Relaxed structures: F-43m TiCoSb(110) on F-43m GaAs(110)

1 cell of TiCoSb(110) on 1 of GaAs(110), with [1-10] along [1-10]; the film is strained by −3.2% and −3.2% in the plane and +2.4% along its normal. The learned potential PET-MAD placed the film on the substrate, for up to three pairs of terminations. DFT then relaxed up to 6 Å on each side of the interface, with the rest of the substrate held and the rest of the film rigid, and the same atoms of each slab alone.

The interface (12 As, 11 Co, 12 Ga, 11 Sb and 11 Ti atoms), relaxed in r2SCAN+rVV10:
57
Lattice="3.9949 0 0 0 5.6497 0 0 0 60.48" pbc="T T F"
As 3.987 1.229 7.453
Ga 1.99 2.421 8.122
Ga 3.994 0.015 9.606
As 1.995 4.246 9.706
As 3.994 1.387 11.672
Ga 1.997 2.811 11.703
Ga 0 0 13.685
As 1.998 4.237 13.685
As 0 1.412 15.683
Ga 1.998 2.825 15.683
Ga 0 0 17.68
As 1.998 4.237 17.68
As 0 1.412 19.678
Ga 1.998 2.825 19.678
Ga 0 0 21.675
As 1.998 4.237 21.675
As 0 1.412 23.673
Ga 1.998 2.825 23.673
Ga 0.003 5.633 25.644
As 2 4.228 25.688
As 0.005 1.448 27.602
Ga 2.002 2.858 27.732
Ga 0.007 0.042 29.521
As 2.005 4.146 29.808
Sb 0.009 1.529 31.763
Co 2.006 3.027 31.845
Ti 0.009 4.351 31.788
Co 0.01 0.151 33.88
Ti 2.007 1.549 33.873
Sb 2.007 4.358 33.924
Sb 0.009 1.517 36.002
Co 2.007 2.98 36.016
Ti 0.01 4.365 36.019
Co 0.012 0.156 38.125
Ti 2.006 1.54 38.125
Sb 2.008 4.345 38.125
Sb 0.01 1.52 40.24
Co 2.009 2.981 40.24
Ti 0.009 4.365 40.24
Co 0.012 0.156 42.355
Ti 2.006 1.54 42.355
Sb 2.008 4.345 42.355
Sb 0.01 1.52 44.47
Co 2.009 2.981 44.47
Ti 0.009 4.365 44.469
Co 0.012 0.156 46.584
Ti 2.006 1.54 46.584
Sb 2.008 4.345 46.584
Sb 0.009 1.51 48.706
Co 2.008 2.968 48.653
Ti 0.01 4.357 48.667
Sb 2.005 4.333 50.742
Co 0.009 0.111 50.783
Ti 2.007 1.524 50.862
Co 2.007 2.892 52.735
Ti 0.008 4.276 52.78
Sb 0.008 1.391 53.087

The strained slab of F-43m TiCoSb(110) alone (11 Co, 11 Sb and 11 Ti atoms), relaxed in r2SCAN+rVV10:
33
Lattice="3.9949 0 0 0 5.6497 0 0 0 34.56" pbc="T T F"
Sb 0.016 1.355 6.457
Co 2.014 2.907 6.889
Ti 0.016 4.243 6.863
Co 0.016 0.148 8.8
Ti 2.013 1.597 8.754
Sb 2.013 4.395 8.882
Sb 0.016 1.537 10.918
Co 2.013 3.005 10.955
Ti 0.016 4.386 10.956
Co 0.018 0.183 13.055
Ti 2.012 1.567 13.054
Sb 2.014 4.371 13.054
Sb 0.016 1.546 15.169
Co 2.015 3.007 15.169
Ti 0.015 4.392 15.169
Co 0.018 0.183 17.284
Ti 2.012 1.567 17.284
Sb 2.014 4.371 17.284
Sb 0.016 1.546 19.399
Co 2.015 3.007 19.399
Ti 0.015 4.392 19.398
Co 0.018 0.183 21.514
Ti 2.012 1.567 21.513
Sb 2.014 4.371 21.514
Sb 0.015 1.536 23.635
Co 2.014 2.994 23.582
Ti 0.016 4.384 23.596
Co 0.015 0.138 25.712
Sb 2.011 4.359 25.671
Ti 2.013 1.55 25.791
Co 2.013 2.919 27.664
Ti 0.014 4.303 27.709
Sb 0.014 1.417 28.016
